Relaxed structures from a DFT study of CH2CCH adsorbed on Si/Ti-terminated C54-TiSi2(131) (axes a < b < c)

They can include metastable forms and reference structures, such as a clean host or a free molecule. Learned potentials proposed many of the starting structures, and made any amorphous part.

A slab (C3H3Si48Ti24), relaxed in rev-vdW-DF2 with the first 36 atoms held:
78
Lattice="11.2998 0 0 -0.3276 9.7828 0 0 0 22.5" pbc="T T F"
Ti 2.534 0.134 6.02
Si -0.004 1.211 6
Si 8.731 2.317 6.04
Ti 6.192 3.394 6.02
Si 3.653 4.472 6
Si 1.088 5.578 6.04
Ti 9.849 6.655 6.02
Si 7.311 7.733 6
Si 4.746 8.839 6.04
Si 6.667 0.95 6.576
Si 4.103 2.057 6.615
Ti 1.564 3.134 6.596
Si 10.325 4.211 6.576
Si 7.76 5.317 6.615
Ti 5.221 6.395 6.596
Si 2.682 7.472 6.576
Si 0.117 8.578 6.615
Ti 8.879 9.656 6.596
Si 4.083 0.167 8.302
Si 1.518 1.274 8.342
Ti 10.279 2.351 8.322
Si 7.74 3.428 8.302
Si 5.175 4.535 8.342
Ti 2.636 5.612 8.322
Si 0.098 6.689 8.302
Si 8.832 7.796 8.342
Ti 6.294 8.873 8.322
Si 8.189 1.013 8.918
Ti 5.651 2.09 8.898
Si 3.112 3.168 8.878
Si 0.547 4.274 8.918
Ti 9.308 5.351 8.898
Si 6.769 6.428 8.878
Si 4.204 7.535 8.918
Ti 1.666 8.612 8.898
Si 10.427 9.69 8.878
Si 0.51 2.392 10.627
Si 4.182 5.645 10.615
Si 1.654 6.742 10.615
Si 7.815 8.919 10.588
Si 5.598 0.269 10.696
Ti 3.045 1.329 10.677
Si 9.245 3.528 10.699
Ti 6.701 4.58 10.667
Ti 10.354 7.838 10.69
Si 7.226 2.149 11.193
Ti 2.089 4.3 11.209
Si 10.897 5.401 11.161
Si 8.242 6.516 11.247
Ti 5.744 7.571 11.224
Si 3.262 8.666 11.174
Ti 9.735 1.035 11.285
Si 4.61 3.26 11.279
Si 0.63 9.768 11.293
Si 0.76 7.757 12.832
Ti 7.139 0.265 12.893
Si 4.68 1.284 12.922
Ti 10.766 3.608 12.908
Si 8.318 4.585 12.946
Ti 3.156 6.791 12.874
Si 9.204 8.941 12.939
Si 1.996 2.5 13.004
Si 5.64 5.718 12.955
Ti 9.896 6.589 13.375
Si -0.036 1.223 13.456
Si 8.648 2.193 13.517
Ti 6.189 3.273 13.462
Si 3.62 4.314 13.504
Si 7.251 7.562 13.499
Si 4.729 8.648 13.516
Ti 2.233 9.773 13.525
Si 1.164 5.331 13.566
C 10.675 8.389 14.289
C 0.094 9.626 14.64
H 10.5 7.721 15.181
C 1.152 9.695 15.562
H 1.794 0.895 15.936
H 1.387 8.84 16.204

A slab (C3H3Si48Ti24), relaxed in rev-vdW-DF2 with the first 36 atoms held:
78
Lattice="11.2998 0 0 -0.3276 9.7828 0 0 0 22.5" pbc="T T F"
Ti 2.534 0.134 6.02
Si -0.004 1.211 6
Si 8.731 2.317 6.04
Ti 6.192 3.394 6.02
Si 3.653 4.472 6
Si 1.088 5.578 6.04
Ti 9.849 6.655 6.02
Si 7.311 7.733 6
Si 4.746 8.839 6.04
Si 6.667 0.95 6.576
Si 4.103 2.057 6.615
Ti 1.564 3.134 6.596
Si 10.325 4.211 6.576
Si 7.76 5.317 6.615
Ti 5.221 6.395 6.596
Si 2.682 7.472 6.576
Si 0.117 8.578 6.615
Ti 8.879 9.656 6.596
Si 4.083 0.167 8.302
Si 1.518 1.274 8.342
Ti 10.279 2.351 8.322
Si 7.74 3.428 8.302
Si 5.175 4.535 8.342
Ti 2.636 5.612 8.322
Si 0.098 6.689 8.302
Si 8.832 7.796 8.342
Ti 6.294 8.873 8.322
Si 8.189 1.013 8.918
Ti 5.651 2.09 8.898
Si 3.112 3.168 8.878
Si 0.547 4.274 8.918
Ti 9.308 5.351 8.898
Si 6.769 6.428 8.878
Si 4.204 7.535 8.918
Ti 1.666 8.612 8.898
Si 10.427 9.69 8.878
Si 0.529 2.42 10.629
Ti 10.341 7.854 10.638
Si 7.831 8.923 10.614
Si 5.605 0.251 10.685
Ti 3.053 1.312 10.683
Si 9.258 3.511 10.668
Ti 6.699 4.572 10.655
Si 4.154 5.637 10.667
Si 1.617 6.759 10.665
Ti 9.738 1.054 11.204
Si 7.236 2.138 11.164
Si 4.631 3.217 11.221
Si 10.84 5.414 11.17
Ti 5.763 7.556 11.174
Si 3.245 8.655 11.18
Si 0.938 0.025 11.25
Si 8.241 6.53 11.264
Ti 2.057 4.321 11.455
Si 0.553 7.828 12.727
Ti 7.159 0.306 12.88
Ti 10.827 3.551 12.894
Si 8.343 4.542 12.879
Si 5.697 5.708 12.917
Si 4.654 1.272 12.974
Si 2.015 2.319 13.018
Ti 3.111 6.883 13.008
Si 9.321 9.012 12.968
Ti 6.237 3.242 13.406
Ti 9.782 6.547 13.419
Si 11.212 1.068 13.54
Si 8.768 2.144 13.52
Si 7.283 7.594 13.459
Si 4.872 8.621 13.454
Ti 2.254 9.596 13.513
Si 3.758 4.211 13.612
Si 0.884 5.567 13.692
C 3.4 5.496 14.921
C 2.207 6.251 14.885
C 2.209 7.67 15.177
H 1.22 8.133 15.35
H 4.202 5.787 15.614
H 2.983 8.018 15.876

A slab (C3H3Si48Ti24), relaxed in rev-vdW-DF2 with the first 36 atoms held:
78
Lattice="11.2998 0 0 -0.3276 9.7828 0 0 0 22.5" pbc="T T F"
Ti 2.534 0.134 6.02
Si -0.004 1.211 6
Si 8.731 2.317 6.04
Ti 6.192 3.394 6.02
Si 3.653 4.472 6
Si 1.088 5.578 6.04
Ti 9.849 6.655 6.02
Si 7.311 7.733 6
Si 4.746 8.839 6.04
Si 6.667 0.95 6.576
Si 4.103 2.057 6.615
Ti 1.564 3.134 6.596
Si 10.325 4.211 6.576
Si 7.76 5.317 6.615
Ti 5.221 6.395 6.596
Si 2.682 7.472 6.576
Si 0.117 8.578 6.615
Ti 8.879 9.656 6.596
Si 4.083 0.167 8.302
Si 1.518 1.274 8.342
Ti 10.279 2.351 8.322
Si 7.74 3.428 8.302
Si 5.175 4.535 8.342
Ti 2.636 5.612 8.322
Si 0.098 6.689 8.302
Si 8.832 7.796 8.342
Ti 6.294 8.873 8.322
Si 8.189 1.013 8.918
Ti 5.651 2.09 8.898
Si 3.112 3.168 8.878
Si 0.547 4.274 8.918
Ti 9.308 5.351 8.898
Si 6.769 6.428 8.878
Si 4.204 7.535 8.918
Ti 1.666 8.612 8.898
Si 10.427 9.69 8.878
Si 0.514 2.389 10.614
Si 4.198 5.631 10.601
Si 1.674 6.718 10.581
Si 7.816 8.912 10.592
Si 5.591 0.271 10.698
Ti 3.049 1.333 10.67
Si 9.246 3.541 10.711
Ti 6.707 4.595 10.687
Ti 10.373 7.835 10.672
Ti 9.723 1.051 11.247
Si 7.219 2.151 11.184
Ti 2.101 4.286 11.199
Si 10.894 5.405 11.194
Ti 5.736 7.569 11.22
Si 3.251 8.673 11.183
Si 4.612 3.247 11.275
Si 8.267 6.526 11.303
Si 0.636 9.774 11.312
Ti 3.178 6.755 12.833
Si 0.769 7.701 12.762
Si 9.141 8.926 12.819
Ti 7.104 0.29 12.909
Ti 10.781 3.582 12.908
Si 4.635 1.281 12.965
Si 1.961 2.455 12.976
Si 8.336 4.612 13.001
Si 5.633 5.72 12.963
Si 11.163 1.127 13.445
Si 8.655 2.202 13.503
Ti 6.191 3.266 13.451
Si 3.612 4.281 13.485
Si 1.174 5.317 13.536
Ti 9.931 6.637 13.475
Si 4.686 8.645 13.513
Ti 2.129 9.721 13.527
Si 7.2 7.576 13.552
C 0.277 8.333 14.498
C 0.234 9.753 14.767
H 0.748 7.736 15.3
C 1.482 0.543 15.662
H 1.457 1.61 15.889
H 1.682 9.687 16.382

A slab (C3H3Si48Ti24), relaxed in rev-vdW-DF2 with the first 36 atoms held:
78
Lattice="11.2998 0 0 -0.3276 9.7828 0 0 0 22.5" pbc="T T F"
Ti 2.534 0.134 6.02
Si -0.004 1.211 6
Si 8.731 2.317 6.04
Ti 6.192 3.394 6.02
Si 3.653 4.472 6
Si 1.088 5.578 6.04
Ti 9.849 6.655 6.02
Si 7.311 7.733 6
Si 4.746 8.839 6.04
Si 6.667 0.95 6.576
Si 4.103 2.057 6.615
Ti 1.564 3.134 6.596
Si 10.325 4.211 6.576
Si 7.76 5.317 6.615
Ti 5.221 6.395 6.596
Si 2.682 7.472 6.576
Si 0.117 8.578 6.615
Ti 8.879 9.656 6.596
Si 4.083 0.167 8.302
Si 1.518 1.274 8.342
Ti 10.279 2.351 8.322
Si 7.74 3.428 8.302
Si 5.175 4.535 8.342
Ti 2.636 5.612 8.322
Si 0.098 6.689 8.302
Si 8.832 7.796 8.342
Ti 6.294 8.873 8.322
Si 8.189 1.013 8.918
Ti 5.651 2.09 8.898
Si 3.112 3.168 8.878
Si 0.547 4.274 8.918
Ti 9.308 5.351 8.898
Si 6.769 6.428 8.878
Si 4.204 7.535 8.918
Ti 1.666 8.612 8.898
Si 10.427 9.69 8.878
Si 0.506 2.399 10.621
Si 4.175 5.639 10.612
Si 1.641 6.752 10.624
Si 7.809 8.918 10.599
Si 5.596 0.273 10.695
Ti 3.061 1.334 10.661
Si 9.251 3.515 10.694
Ti 6.701 4.581 10.666
Ti 10.346 7.863 10.737
Si 0.972 0.005 11.223
Si 7.225 2.152 11.189
Ti 2.083 4.301 11.226
Si 10.881 5.398 11.178
Ti 5.734 7.569 11.206
Si 3.261 8.665 11.153
Ti 9.74 1.019 11.293
Si 4.613 3.257 11.282
Si 8.254 6.51 11.265
Si 0.758 7.752 12.81
Ti 7.122 0.286 12.889
Ti 10.791 3.571 12.91
Si 8.321 4.566 12.943
Si 5.649 5.714 12.947
Ti 3.164 6.796 12.873
Si 4.668 1.288 12.966
Si 2.042 2.477 12.985
Si 9.156 8.955 13.047
Ti 2.189 9.742 13.384
Si 0.049 1.181 13.465
Si 8.667 2.168 13.517
Ti 6.196 3.267 13.463
Si 3.622 4.32 13.518
Ti 9.892 6.493 13.483
Si 7.18 7.585 13.46
Si 4.726 8.665 13.527
Si 1.144 5.342 13.59
C 0.243 9.39 14.455
C 10.307 8.611 14.579
H 0.862 9.432 15.384
C 10.049 7.646 15.537
H 9.019 7.298 15.705
H 10.773 7.412 16.324

A slab (C3H3Si48Ti24), relaxed in rev-vdW-DF2 with the first 36 atoms held:
78
Lattice="11.2998 0 0 -0.3276 9.7828 0 0 0 22.5" pbc="T T F"
Ti 2.534 0.134 6.02
Si -0.004 1.211 6
Si 8.731 2.317 6.04
Ti 6.192 3.394 6.02
Si 3.653 4.472 6
Si 1.088 5.578 6.04
Ti 9.849 6.655 6.02
Si 7.311 7.733 6
Si 4.746 8.839 6.04
Si 6.667 0.95 6.576
Si 4.103 2.057 6.615
Ti 1.564 3.134 6.596
Si 10.325 4.211 6.576
Si 7.76 5.317 6.615
Ti 5.221 6.395 6.596
Si 2.682 7.472 6.576
Si 0.117 8.578 6.615
Ti 8.879 9.656 6.596
Si 4.083 0.167 8.302
Si 1.518 1.274 8.342
Ti 10.279 2.351 8.322
Si 7.74 3.428 8.302
Si 5.175 4.535 8.342
Ti 2.636 5.612 8.322
Si 0.098 6.689 8.302
Si 8.832 7.796 8.342
Ti 6.294 8.873 8.322
Si 8.189 1.013 8.918
Ti 5.651 2.09 8.898
Si 3.112 3.168 8.878
Si 0.547 4.274 8.918
Ti 9.308 5.351 8.898
Si 6.769 6.428 8.878
Si 4.204 7.535 8.918
Ti 1.666 8.612 8.898
Si 10.427 9.69 8.878
Si 0.52 2.394 10.639
Si 9.318 3.478 10.619
Si 4.176 5.664 10.599
Si 7.834 8.908 10.621
Si 5.581 0.265 10.688
Ti 3.038 1.336 10.682
Ti 6.713 4.583 10.673
Si 1.618 6.78 10.688
Ti 10.367 7.845 10.692
Ti 9.731 1.029 11.209
Si 7.229 2.145 11.168
Si 4.613 3.264 11.249
Ti 2.104 4.309 11.169
Si 10.892 5.38 11.178
Si 3.231 8.68 11.184
Si 0.939 0.008 11.289
Si 8.28 6.511 11.259
Ti 5.748 7.572 11.267
Si 8.28 4.51 12.828
Si 5.543 5.648 12.843
Ti 7.114 0.309 12.869
Si 4.657 1.315 12.921
Ti 3.181 6.816 12.905
Si 0.722 7.812 12.91
Si 1.935 2.505 12.968
Ti 10.772 3.59 12.984
Si 9.247 9.018 13.038
Ti 2.521 0.032 13.448
Si 11.248 1.046 13.49
Si 8.726 2.091 13.483
Ti 6.182 3.261 13.459
Si 3.582 4.281 13.49
Si 1.195 5.364 13.486
Ti 9.919 6.444 13.461
Si 7.134 7.703 13.514
Si 4.682 8.737 13.56
C 8.401 5.342 14.583
C 8.018 6.686 14.785
H 9.834 3.764 15.127
C 9.642 4.855 15.118
H 8.353 7.208 15.696
H 10.107 5.361 15.979
